Relaxed structures from a DFT study of the asymmetric 12.7° tilt grain boundary about [110], (-6 6 7)/(-7 7 5) in CsCl-type RuAl

They can include metastable forms and reference structures, such as a clean host or a free molecule. Learned potentials proposed many of the starting structures, and made any amorphous part.

A form of the boundary (188 Al and 188 Ru atoms), relaxed in r2SCAN:
376
Lattice="4.2186 0 0.0013 2.1093 23.298 0.0004 -0.0063 2.6777 51.3071" pbc="T T T"
Ru 0 0 0
Ru 2.11 3.664 0.177
Al 2.109 13.479 0.151
Ru 4.219 7.313 0.474
Al 4.217 17.144 0.506
Ru 2.109 10.973 0.804
Al 2.109 20.79 0.751
Al 2.11 1.152 0.909
Al 4.22 4.814 1.112
Ru 4.219 14.648 1.118
Al 2.11 8.473 1.456
Ru 2.108 18.287 1.466
Al 4.219 12.135 1.749
Ru 4.218 21.938 1.665
Ru 4.22 2.308 1.821
Ru 2.11 5.973 2.083
Al 2.11 15.801 2.119
Ru 4.219 9.626 2.412
Al 4.218 19.443 2.41
Al 2.11 23.092 2.572
Al 2.111 3.463 2.732
Ru 2.11 13.298 2.71
Al 4.22 7.133 3.06
Ru 4.219 16.955 3.106
Ru 2.109 20.583 3.34
Al 2.11 10.785 3.361
Ru 2.11 0.948 3.474
Ru 4.22 4.632 3.674
Al 4.22 14.459 3.661
Ru 2.11 8.281 4.031
Al 2.11 18.106 4.084
Al 4.219 21.74 4.247
Ru 4.219 11.955 4.297
Al 4.22 2.107 4.368
Al 2.111 5.79 4.654
Ru 2.11 15.623 4.723
Al 4.22 9.445 4.985
Ru 4.219 19.247 5.025
Ru 2.11 22.885 5.146
Al 2.11 13.101 5.249
Ru 2.111 3.282 5.269
Ru 4.22 6.953 5.65
Al 4.22 16.8 5.765
Ru 2.111 10.595 5.914
Al 2.11 0.75 6.021
Al 2.11 20.388 5.952
Al 4.22 4.444 6.19
Ru 4.219 14.305 6.202
Al 2.111 8.118 6.643
Ru 2.11 17.911 6.727
Al 4.22 11.749 6.823
Ru 4.219 21.53 6.847
Ru 4.22 1.925 6.902
Ru 2.111 5.644 7.23
Al 2.11 15.447 7.376
Ru 4.22 9.247 7.571
Al 2.111 3.105 7.745
Al 4.219 19.035 7.695
Al 2.11 22.689 7.713
Ru 2.111 12.886 7.776
Al 4.22 6.817 8.295
Al 2.111 10.361 8.462
Ru 4.22 16.563 8.455
Ru 2.111 0.565 8.56
Al 4.22 14.026 8.603
Ru 2.11 20.197 8.589
Ru 4.22 4.327 8.689
Ru 2.111 7.917 9.321
Al 4.22 1.738 9.389
Ru 4.221 11.507 9.419
Al 2.111 17.717 9.483
Al 4.22 21.382 9.457
Al 2.111 5.473 9.8
Ru 2.11 15.133 10.085
Ru 2.111 2.931 10.206
Al 4.221 9.034 10.152
Al 2.112 12.605 10.177
Ru 2.111 22.587 10.286
Ru 4.22 18.932 10.385
Al 4.219 4.043 11.011
Ru 4.222 13.992 11.07
Al 4.22 23.803 11.116
Ru 4.22 6.548 11.17
Ru 2.111 10.273 11.173
Al 2.111 20.153 11.25
Al 4.219 16.589 11.395
Ru 4.221 1.748 11.905
Al 2.111 7.788 11.924
Ru 4.22 11.61 11.99
Ru 4.22 21.436 12.07
Ru 2.11 17.752 12.288
Al 2.111 3.038 12.644
Al 2.111 12.978 12.756
Al 2.111 22.704 12.871
Al 4.221 9.315 13.084
Al 4.22 19.077 13.087
Ru 4.221 4.432 13.294
Ru 4.22 14.288 13.389
Ru 2.111 0.723 13.659
Al 2.112 5.706 13.733
Ru 2.111 10.652 13.751
Al 2.111 15.637 13.834
Ru 2.111 20.39 13.897
Ru 4.221 7.068 14.091
Al 4.22 2.082 14.388
Ru 4.22 16.818 14.365
Al 4.22 11.959 14.582
Al 4.22 21.706 14.673
Al 2.112 8.368 15.017
Ru 2.111 3.445 15.054
Al 2.111 18.153 15.067
Ru 2.111 13.327 15.172
Ru 2.111 23.064 15.435
Ru 4.22 9.688 15.638
Al 4.221 4.804 15.728
Ru 4.22 19.455 15.802
Al 4.22 14.637 15.935
Al 2.112 1.134 16.171
Ru 2.112 6.136 16.242
Al 2.111 11.02 16.379
Ru 2.111 15.965 16.425
Al 2.111 20.78 16.523
Ru 4.221 2.472 16.871
Al 4.221 7.44 16.859
Ru 4.221 12.348 17.07
Al 4.22 17.246 17.064
Ru 4.221 22.129 17.264
Al 2.112 3.843 17.541
Ru 2.112 8.749 17.582
Al 2.111 13.691 17.718
Ru 2.111 18.562 17.743
Al 2.112 23.472 17.986
Ru 4.221 5.177 18.183
Al 4.221 10.068 18.231
Ru 4.22 15.013 18.398
Al 4.221 19.87 18.427
Ru 2.112 1.521 18.694
Al 2.112 6.481 18.813
Ru 2.112 11.398 18.932
Al 2.112 16.32 19.01
Ru 2.112 21.2 19.133
Al 4.221 2.876 19.383
Ru 4.222 7.804 19.466
Al 4.221 12.727 19.604
Ru 4.221 17.634 19.674
Al 4.222 22.53 19.836
Ru 2.112 4.197 20.054
Al 2.113 9.122 20.141
Ru 2.112 14.049 20.268
Al 2.112 18.945 20.341
Ru 2.112 23.87 20.538
Al 4.222 5.527 20.718
Ru 4.223 10.445 20.809
Al 4.221 15.37 20.942
Ru 4.222 20.267 21.026
Al 2.113 1.91 21.236
Ru 2.113 6.851 21.371
Al 2.113 11.771 21.485
Ru 2.112 16.69 21.584
Al 2.113 21.593 21.711
Ru 4.222 3.236 21.921
Al 4.222 8.172 22.031
Ru 4.223 13.09 22.156
Al 4.222 18.005 22.252
Ru 4.222 22.922 22.403
Al 2.113 4.572 22.594
Ru 2.113 9.495 22.701
Al 2.113 14.419 22.821
Ru 2.113 19.327 22.92
Al 2.113 24.252 23.097
Ru 4.223 5.898 23.26
Al 4.223 10.816 23.372
Ru 4.222 15.738 23.489
Al 4.222 20.649 23.599
Ru 2.113 2.287 23.786
Al 2.114 7.223 23.928
Ru 2.114 12.141 24.039
Al 2.113 17.06 24.151
Ru 2.114 21.976 24.28
Al 4.223 3.621 24.469
Ru 4.224 8.544 24.593
Al 4.223 13.464 24.712
Ru 4.223 18.381 24.819
Al 4.223 23.303 24.964
Ru 2.114 4.947 25.144
Al 2.115 9.866 25.26
Ru 2.114 14.786 25.377
Al 2.114 19.702 25.487
Ru 0.005 1.339 25.654
Al 4.224 6.274 25.821
Ru 4.224 11.189 25.93
Al 4.223 16.11 26.047
Ru 4.224 21.028 26.163
Al 2.115 2.672 26.343
Ru 2.115 7.594 26.488
Al 2.115 12.511 26.596
Ru 2.114 17.432 26.714
Al 2.115 22.355 26.838
Ru 4.224 3.999 27.027
Al 4.224 8.915 27.156
Ru 4.224 13.834 27.268
Al 4.224 18.753 27.379
Ru 4.224 23.688 27.521
Al 2.115 5.327 27.709
Ru 2.116 10.237 27.818
Al 2.115 15.16 27.935
Ru 2.115 20.077 28.047
Al 4.225 1.724 28.211
Ru 4.225 6.648 28.387
Al 4.225 11.557 28.486
Ru 4.224 16.48 28.607
Al 4.225 21.403 28.713
Ru 2.116 3.054 28.904
Al 2.116 7.97 29.055
Ru 2.115 12.885 29.151
Al 2.115 17.804 29.277
Ru 2.116 22.739 29.386
Al 4.225 4.383 29.596
Ru 4.226 9.285 29.723
Al 4.224 14.204 29.822
Ru 4.225 19.124 29.936
Al 4.225 24.066 30.071
Ru 2.116 5.708 30.281
Al 2.116 10.605 30.365
Ru 2.115 15.53 30.498
Al 2.116 20.448 30.589
Ru 4.225 2.105 30.769
Al 4.226 7.03 30.966
Ru 4.226 11.926 31.039
Al 4.225 16.854 31.166
Ru 4.226 21.778 31.253
Al 2.116 3.445 31.471
Ru 2.116 8.342 31.633
Al 2.117 13.248 31.703
Ru 2.116 18.172 31.841
Al 2.117 23.099 31.924
Ru 4.226 4.775 32.174
Al 4.226 9.655 32.297
Ru 4.226 14.578 32.375
Al 4.226 19.495 32.494
Ru 4.226 24.454 32.613
Al 2.117 6.105 32.88
Ru 2.117 10.963 32.909
Al 2.116 15.908 33.076
Ru 2.117 20.798 33.124
Al 4.226 2.503 33.321
Ru 4.226 7.413 33.564
Al 4.226 12.284 33.589
Ru 4.226 17.226 33.725
Al 4.226 22.132 33.766
Ru 2.117 3.846 34.043
Al 2.117 8.729 34.243
Ru 2.117 13.627 34.237
Al 2.117 18.536 34.448
Ru 2.116 23.503 34.436
Al 4.226 5.195 34.784
Ru 4.227 10.01 34.882
Al 4.226 14.955 34.928
Ru 4.226 19.84 35.065
Al 4.226 24.841 35.136
Al 2.118 11.338 35.372
Ru 2.117 6.52 35.505
Al 2.117 21.171 35.579
Ru 2.117 16.287 35.669
Ru 4.226 2.912 35.872
Ru 4.227 12.648 36.135
Al 4.227 7.822 36.24
Al 4.226 17.607 36.29
Ru 4.226 22.531 36.253
Al 2.117 4.269 36.634
Al 2.117 14.016 36.725
Ru 2.118 9.157 36.942
Al 2.117 23.893 36.919
Ru 2.116 18.908 37.216
Ru 4.227 5.585 37.41
Al 4.227 10.338 37.473
Ru 4.226 15.323 37.556
Al 4.226 20.269 37.574
Ru 4.227 25.252 37.648
Ru 2.118 11.687 37.918
Ru 2.117 21.543 38.013
Al 2.118 6.898 38.22
Al 2.117 16.66 38.223
Al 4.227 3.271 38.437
Al 4.227 12.997 38.551
Al 4.226 22.937 38.663
Ru 4.228 8.223 39.019
Ru 2.118 4.54 39.237
Ru 2.118 14.366 39.318
Al 4.227 18.187 39.383
Ru 2.117 24.227 39.402
Al 2.119 9.387 39.912
Al 4.227 5.823 40.057
Ru 4.227 15.703 40.134
Ru 2.118 19.427 40.137
Al 2.117 2.172 40.191
Ru 2.116 11.983 40.237
Al 2.118 21.932 40.296
Ru 2.118 7.043 40.922
Ru 4.227 3.388 41.021
Al 4.226 13.371 41.13
Ru 4.227 23.045 41.101
Ru 4.228 10.842 41.222
Al 2.117 16.941 41.155
Al 4.227 20.502 41.507
Al 4.227 8.258 41.825
Al 2.118 4.593 41.851
Ru 2.117 14.468 41.888
Al 2.118 24.237 41.918
Ru 4.226 18.058 41.986
Ru 2.117 21.648 42.618
Ru 4.227 5.779 42.718
Al 2.118 11.949 42.704
Ru 4.227 25.41 42.747
Al 4.226 15.614 42.845
Ru 2.118 9.412 42.852
Al 2.117 19.158 43.012
Ru 4.227 13.09 43.531
Al 4.227 3.286 43.594
Al 2.119 6.94 43.612
Al 4.227 22.87 43.562
Ru 2.117 16.729 43.736
Al 4.228 10.528 43.931
Ru 4.227 20.331 44.078
Ru 2.118 24.05 44.405
Ru 2.118 4.446 44.46
Al 2.118 14.227 44.484
Ru 4.228 8.065 44.58
Al 4.227 17.857 44.664
Ru 2.119 11.671 45.105
Al 2.118 21.532 45.117
Al 4.227 25.225 45.286
Al 4.228 5.587 45.355
Ru 4.227 15.381 45.393
Al 2.118 9.175 45.542
Ru 2.117 19.022 45.657
Ru 4.227 22.693 46.038
Al 4.228 12.874 46.058
Ru 4.228 3.09 46.162
Ru 2.119 6.728 46.282
Al 2.118 16.53 46.322
Ru 4.227 10.352 46.584
Al 4.227 20.185 46.654
Al 2.118 23.869 46.939
Ru 2.119 14.02 47.01
Al 2.118 4.235 47.06
Al 4.228 7.869 47.223
Ru 4.228 17.694 47.276
Al 2.118 11.517 47.646
Ru 2.118 21.343 47.633
Ru 4.227 25.027 47.833
Al 4.228 15.19 47.946
Ru 4.228 5.392 47.967
Ru 2.119 9.02 48.201
Al 2.118 18.842 48.247
Ru 4.228 12.677 48.597
Al 4.227 22.512 48.575
Al 4.228 2.884 48.735
Al 2.119 6.533 48.897
Ru 2.118 16.349 48.895
Al 4.228 10.174 49.188
Ru 4.227 20.002 49.225
Ru 2.118 23.667 49.486
Ru 2.119 4.038 49.642
Al 2.119 13.841 49.558
Ru 4.23 7.688 49.841
Al 4.228 17.502 49.851
Ru 2.119 11.327 50.189
Al 2.118 21.162 50.195
Al 4.228 24.823 50.398
Ru 4.228 15.002 50.503
Al 4.229 5.186 50.556
Al 2.12 8.832 50.801
Ru 2.118 18.662 50.833
Ru 4.228 22.311 51.13
Al 4.229 12.496 51.156

A form of the boundary (184 Al and 184 Ru atoms), relaxed in r2SCAN:
368
Lattice="4.2186 0 0.0012 2.1093 23.298 0.0045 2.1001 -3.8055 50.1478" pbc="T T T"
Ru 2.109 0 0
Al 4.219 13.481 0.083
Ru 4.218 3.667 0.336
Al 2.11 17.137 0.312
Ru 2.109 7.308 0.636
Al 4.219 20.792 0.645
Ru 4.219 10.968 0.828
Al 4.218 1.159 0.953
Ru 2.11 14.639 1.003
Al 2.109 4.824 1.319
Ru 4.219 18.292 1.28
Al 4.219 8.462 1.572
Ru 2.109 21.949 1.602
Al 2.111 12.123 1.736
Ru 2.109 2.327 1.922
Al 4.22 15.79 1.933
Al 2.11 19.449 2.249
Ru 4.218 5.964 2.285
Al 2.109 -0.188 2.55
Ru 2.11 9.608 2.49
Ru 4.22 13.281 2.645
Al 4.219 3.482 2.927
Ru 2.11 16.953 2.898
Al 2.109 7.116 3.237
Ru 4.22 20.603 3.209
Al 4.22 10.764 3.396
Ru 4.219 0.978 3.502
Al 2.111 14.438 3.548
Ru 2.109 4.633 3.93
Al 4.219 18.113 3.866
Ru 4.219 8.255 4.163
Al 6.329 21.761 4.159
Ru 2.11 11.918 4.296
Al 2.11 2.132 4.459
Ru 4.22 15.614 4.488
Ru 2.11 19.26 4.83
Al 4.219 5.786 4.923
Ru 2.11 -0.373 5.094
Al 2.11 9.406 5.076
Al 4.22 13.08 5.184
Ru 4.22 3.306 5.531
Al 2.111 16.775 5.476
Al 4.219 20.42 5.789
Ru 2.11 6.917 5.863
Al 4.219 0.778 6.028
Ru 4.22 10.555 5.969
Ru 2.11 14.265 6.078
Ru 4.219 17.937 6.455
Al 2.11 4.483 6.614
Ru 6.329 21.561 6.71
Al 4.219 8.051 6.785
Al 2.11 11.726 6.835
Ru 2.11 1.985 6.99
Al 4.22 15.435 6.993
Al 2.11 19.093 7.441
Ru 4.219 5.572 7.594
Al 4.22 22.709 7.612
Ru 2.11 9.199 7.677
Ru 4.22 12.911 7.711
Ru 2.111 16.634 8.072
Al 4.219 3.137 8.18
Ru 4.22 20.209 8.397
Ru 4.22 0.571 8.549
Al 2.11 6.688 8.549
Al 4.22 10.37 8.529
Al 2.11 14.085 8.543
Al 4.22 17.812 9.091
Al 6.329 21.348 9.235
Al 2.111 1.673 9.337
Ru 2.109 4.165 9.392
Ru 4.219 7.876 9.426
Ru 2.11 11.55 9.367
Ru 4.22 15.317 9.478
Al 4.22 12.74 10.19
Ru 6.329 18.9 10.241
Ru 4.22 22.519 10.199
Al 4.219 5.383 10.346
Al 2.11 9.069 10.284
Al 2.11 16.457 10.647
Al 4.219 0.296 10.935
Ru 2.11 13.944 10.996
Al 4.22 20.036 10.993
Ru 4.219 10.304 11.094
Ru 2.109 6.621 11.23
Ru 4.218 2.865 11.459
Al 2.109 1.59 11.789
Al 4.22 15.081 11.804
Al 2.11 11.534 11.917
Ru 6.329 21.266 11.898
Al 4.219 7.888 12.068
Ru 4.219 17.628 12.119
Al 2.109 4.304 12.415
Ru 4.22 12.79 12.699
Ru 2.109 -0.692 12.79
Ru 2.109 9.184 12.883
Ru 6.329 18.973 12.99
Ru 4.218 5.538 13.144
Al 2.111 14.073 13.422
Al 4.218 0.735 13.506
Al 4.219 10.461 13.673
Al 2.11 6.863 13.918
Al 4.219 20.334 13.858
Ru 2.109 2.064 14.041
Ru 4.22 15.464 14.091
Al 6.329 16.797 14.427
Ru 2.11 11.774 14.454
Ru 6.328 21.669 14.485
Al 4.218 3.392 14.57
Ru 4.219 8.169 14.716
Ru 4.219 18.108 14.897
Ru 2.109 4.652 15.181
Al 4.22 13.123 15.18
Al 2.109 -0.253 15.311
Al 2.111 9.478 15.481
Al 6.328 19.422 15.749
Ru 2.11 14.521 15.816
Ru 4.218 1.091 15.92
Al 4.219 5.931 15.875
Ru 4.22 10.831 16.24
Ru 4.219 20.742 16.408
Al 4.219 15.877 16.509
Al 2.109 2.41 16.583
Ru 2.11 7.241 16.619
Al 2.111 12.21 16.959
Ru 6.329 17.197 16.992
Al 4.219 -1.215 17.109
Ru 4.218 3.72 17.184
Al 4.22 8.556 17.335
Al 4.219 18.496 17.637
Ru 4.22 13.544 17.65
Ru 2.109 0.111 17.805
Al 2.109 5.008 17.835
Ru 2.111 9.907 18.063
Al 6.329 14.907 18.312
Ru 6.329 19.812 18.331
Al 4.219 1.446 18.457
Ru 4.219 6.326 18.528
Al 4.22 11.25 18.783
Ru 4.22 16.237 18.958
Al 4.219 21.128 18.987
Ru 2.11 2.765 19.116
Al 2.11 7.642 19.224
Ru 2.111 12.59 19.481
Al 6.329 17.548 19.571
Ru 4.219 -0.843 19.676
Al 4.219 4.073 19.768
Ru 4.22 8.971 19.929
Al 4.22 13.937 20.164
Ru 4.22 18.864 20.232
Al 2.11 0.486 20.348
Ru 2.11 5.393 20.437
Al 2.111 10.302 20.631
Ru 6.329 15.263 20.826
Al 6.329 20.183 20.895
Ru 4.219 1.805 21.008
Al 4.22 6.708 21.118
Ru 4.22 11.638 21.331
Al 4.22 16.59 21.492
Ru 4.22 21.505 21.563
Al 2.11 3.126 21.675
Ru 2.111 8.034 21.811
Al 6.329 12.978 22.023
Ru 6.33 17.914 22.133
Al 4.22 -0.468 22.235
Ru 4.22 4.447 22.338
Al 4.22 9.362 22.504
Ru 4.221 14.301 22.7
Al 4.221 19.232 22.793
Ru 2.111 0.85 22.901
Al 2.111 5.765 23.011
Ru 2.111 10.693 23.196
Al 6.33 15.635 23.366
Ru 6.33 20.556 23.457
Al 4.22 2.173 23.564
Ru 4.221 7.093 23.694
Al 4.22 12.024 23.891
Ru 4.221 16.96 24.03
Al 2.112 -1.422 24.128
Ru 2.111 3.495 24.232
Al 2.111 8.422 24.384
Ru 6.33 13.353 24.573
Al 6.33 18.282 24.688
Ru 4.221 -0.102 24.796
Al 4.221 4.818 24.898
Ru 4.221 9.75 25.074
Al 4.221 14.683 25.25
Ru 4.221 19.603 25.352
Al 2.112 1.219 25.46
Ru 2.112 6.148 25.574
Al 6.33 11.079 25.764
Ru 6.33 16.006 25.916
Al 6.33 20.923 26.02
Ru 4.221 2.541 26.118
Al 4.221 7.477 26.257
Ru 4.221 12.408 26.454
Al 4.222 17.328 26.584
Ru 2.112 -1.055 26.691
Al 2.112 3.866 26.782
Ru 2.112 8.808 26.951
Al 6.331 13.736 27.136
Ru 6.331 18.651 27.247
Al 4.221 0.269 27.355
Ru 4.221 5.2 27.447
Al 4.222 10.139 27.644
Ru 4.222 15.054 27.81
Al 4.222 19.969 27.913
Ru 2.112 1.587 28.015
Al 2.112 6.523 28.125
Ru 6.331 11.467 28.336
Al 6.332 16.375 28.473
Ru 4.222 -2.004 28.585
Al 4.222 2.911 28.656
Ru 4.222 7.863 28.817
Al 4.222 12.793 29.03
Ru 4.223 17.696 29.14
Al 2.113 -0.682 29.253
Ru 2.113 4.238 29.322
Al 6.331 9.199 29.517
Ru 6.332 14.108 29.711
Al 6.332 19.015 29.8
Ru 4.222 0.637 29.916
Al 4.222 5.564 29.983
Ru 4.222 10.53 30.219
Al 4.223 15.428 30.38
Ru 4.223 20.344 30.472
Al 2.113 1.953 30.577
Ru 6.331 6.91 30.667
Al 6.332 11.859 30.923
Ru 6.332 16.736 31.032
Al 4.222 -1.627 31.16
Ru 4.222 3.264 31.189
Al 4.222 8.251 31.365
Ru 4.223 13.175 31.62
Al 4.223 18.055 31.69
Ru 2.113 -0.311 31.817
Al 2.113 4.594 31.836
Ru 6.331 9.594 32.085
Al 6.332 14.493 32.312
Ru 6.333 19.39 32.343
Al 4.223 1.005 32.511
Ru 4.222 5.957 32.498
Al 4.222 10.945 32.813
Ru 4.223 15.781 32.964
Al 4.223 20.716 33.039
Ru 2.113 2.304 33.156
Al 6.331 7.291 33.189
Ru 6.332 12.26 33.529
Al 4.223 3.624 33.639
Al 6.333 17.091 33.565
Ru 4.223 -1.241 33.74
Ru 4.222 8.67 33.908
Ru 4.224 18.41 34.228
Ru 6.332 4.98 34.332
Al 4.223 13.57 34.272
Al 2.114 0.079 34.399
Al 6.331 10.023 34.667
Al 6.333 19.754 34.837
Al 4.222 6.378 34.968
Ru 6.333 14.849 34.967
Ru 4.223 1.393 35.251
Ru 4.223 11.332 35.431
Al 4.224 16.109 35.578
Ru 2.114 -2.168 35.663
Al 2.113 2.704 35.721
Ru 6.332 7.726 35.694
Ru 4.222 4.037 36.057
Ru 6.333 17.437 36.107
Al 6.332 12.638 36.229
Al 4.223 -0.833 36.29
Al 4.223 9.04 36.474
Al 4.224 18.766 36.642
Al 6.331 5.428 36.725
Ru 4.223 13.963 37.003
Ru 2.113 0.528 37.158
Ru 6.332 10.317 37.264
Ru 4.222 6.711 37.449
Ru 6.333 20.193 37.358
Al 6.333 15.197 37.733
Ru 4.223 1.873 38.029
Al 4.223 11.613 38.079
Ru 2.113 -1.765 38.249
Al 6.332 7.967 38.231
Al 4.222 4.42 38.344
Al 6.333 17.911 38.359
Ru 4.224 16.636 38.689
Ru 6.333 12.88 38.918
Ru 4.223 9.197 39.054
Al 4.222 -0.535 39.155
Ru 6.331 5.557 39.152
Al 4.223 19.205 39.213
Al 6.331 3.044 39.501
Al 4.223 14.118 39.802
Ru 4.222 -3.018 39.949
Ru 2.113 0.601 39.907
Al 6.332 10.431 39.864
Al 4.222 6.761 39.958
Ru 4.222 4.184 40.67
Ru 4.223 11.625 40.722
Ru 6.332 7.951 40.781
Ru 6.333 15.336 40.756
Al 6.33 17.828 40.811
Al 2.113 -1.847 40.913
Al 4.222 1.689 41.057
Al 6.331 5.416 41.605
Al 4.222 9.131 41.619
Al 6.332 12.813 41.598
Ru 4.222 18.93 41.599
Ru 4.222 -0.708 41.751
Al 4.223 16.364 41.968
Ru 6.331 2.867 42.076
Ru 4.222 6.59 42.437
Al 4.222 -3.208 42.536
Ru 6.332 10.302 42.47
Ru 4.223 13.929 42.554
Al 6.331 0.408 42.707
Al 4.222 4.066 43.155
Ru 6.332 17.516 43.158
Al 6.332 7.775 43.313
Ru 2.113 -2.06 43.438
Al 4.223 11.45 43.363
Al 6.332 15.018 43.534
Ru 4.223 1.564 43.692
Ru 6.331 5.235 44.07
Al 4.222 18.723 44.12
Ru 4.222 8.945 44.179
Ru 6.332 12.584 44.285
Al 4.223 -0.919 44.359
Ru 4.222 16.195 44.617
Al 6.331 2.726 44.672
Al 4.222 6.421 44.964
Al 6.332 10.095 45.072
Ru 6.332 19.874 45.054
Al 4.223 13.715 45.225
Ru 6.332 0.241 45.318
Ru 4.222 3.887 45.66
Al 6.332 17.369 45.689
Ru 6.332 7.583 45.852
Al 2.113 -2.26 45.988
Ru 4.223 11.246 45.985
Ru 6.333 14.868 46.218
Al 4.223 1.388 46.282
Al 6.331 5.063 46.6
Ru 4.223 18.523 46.646
Al 4.222 8.737 46.752
Ru 4.222 -1.102 46.939
Al 6.332 12.385 46.911
Ru 6.332 2.548 47.25
Al 4.223 16.019 47.22
Ru 4.222 6.22 47.503
Al 4.223 -3.609 47.593
Ru 6.332 9.893 47.658
Al 6.332 0.052 47.899
Ru 4.224 13.537 47.863
Al 4.222 3.711 48.215
Ru 6.333 17.174 48.226
Al 6.331 7.378 48.412
Ru 6.333 -2.448 48.546
Al 4.223 11.039 48.576
Al 6.333 14.677 48.829
Ru 4.223 1.209 48.868
Ru 6.332 4.862 49.145
Al 4.224 18.342 49.195
Ru 4.223 8.533 49.32
Al 4.223 -1.291 49.503
Ru 6.333 12.193 49.512
Al 6.332 2.364 49.836
Ru 4.224 15.834 49.812
Al 4.223 6.02 50.065
